Relaxed surfaces of KBaTi4Si8O24 (C2/m)

Miller indices refer to the conventional cell with roughly a = 5.3 Å, b = 9.1 Å, c = 20.1 Å, beta = 100.5°. A slab's termination, or an adsorbate's site, needn't be the most stable one. Unless it was free, the lattice is the bulk crystal's, which may come from another functional.

A (001) slab (2 Ba, 2 K, 48 O, 16 Si and 8 Ti atoms, net moment 3.5 μB), relaxed in r2SCAN:
76
Lattice="5.2211 0 0 0 9.0512 0 0 0 35.3487" pbc="T T F"
Ba 1.739 4.526 8.289
O 0.448 2.321 9.371
O 2.992 2.323 9.373
O 0.448 6.73 9.371
O 2.992 6.728 9.373
O 1.759 0 9.459
O 4.372 4.526 9.476
Si 1.718 1.499 10.047
Si 1.718 7.553 10.047
Si 4.331 2.969 10.066
Si 4.331 6.083 10.066
O 2.136 4.526 11.394
O 4.733 0 11.503
O 1.701 1.646 11.628
O 4.324 2.849 11.639
O 4.324 6.202 11.639
O 1.701 7.405 11.628
Ti 2.624 3.234 12.72
Ti 2.624 5.817 12.72
Ti 0.03 1.287 12.762
Ti 0.03 7.764 12.762
O 3.591 1.664 13.837
O 0.985 2.871 13.835
O 0.985 6.18 13.835
O 3.591 7.388 13.837
O 3.258 4.526 13.914
O 0.633 0 13.984
Si 3.574 1.531 15.429
Si 0.965 2.996 15.428
Si 0.965 6.055 15.428
Si 3.574 7.52 15.429
O 3.538 0 15.994
O 0.932 4.526 15.994
O 2.277 2.277 16.094
O 4.888 2.251 16.092
O 2.277 6.774 16.094
O 4.888 6.8 16.092
K 0.945 0 17.659
K 3.557 4.526 17.69
O 2.224 2.249 19.255
O 4.835 2.274 19.257
O 2.224 6.803 19.255
O 4.835 6.777 19.257
O 3.569 0 19.355
O 0.963 4.526 19.354
Si 3.537 1.53 19.92
Si 0.928 2.994 19.92
Si 0.928 6.057 19.92
Si 3.537 7.522 19.92
O 1.244 0 21.435
O 3.868 4.526 21.365
O 3.517 1.654 21.514
O 0.911 2.862 21.512
O 0.911 6.189 21.512
O 3.517 7.397 21.514
Ti 1.878 1.291 22.629
Ti 4.472 3.239 22.587
Ti 4.472 5.812 22.587
Ti 1.878 7.76 22.629
O 0.178 1.677 23.71
O 2.8 2.88 23.721
O 2.8 6.171 23.721
O 0.178 7.374 23.71
O 4.99 4.526 23.845
O 2.366 0 23.955
Si 0.171 1.557 25.282
Si 2.783 3.027 25.301
Si 2.783 6.024 25.301
Si 0.171 7.494 25.282
O 0.13 0 25.873
O 2.743 4.526 25.89
O 1.509 2.202 25.975
O 4.054 2.204 25.977
O 1.509 6.849 25.975
O 4.054 6.847 25.977
Ba 2.763 0 27.06
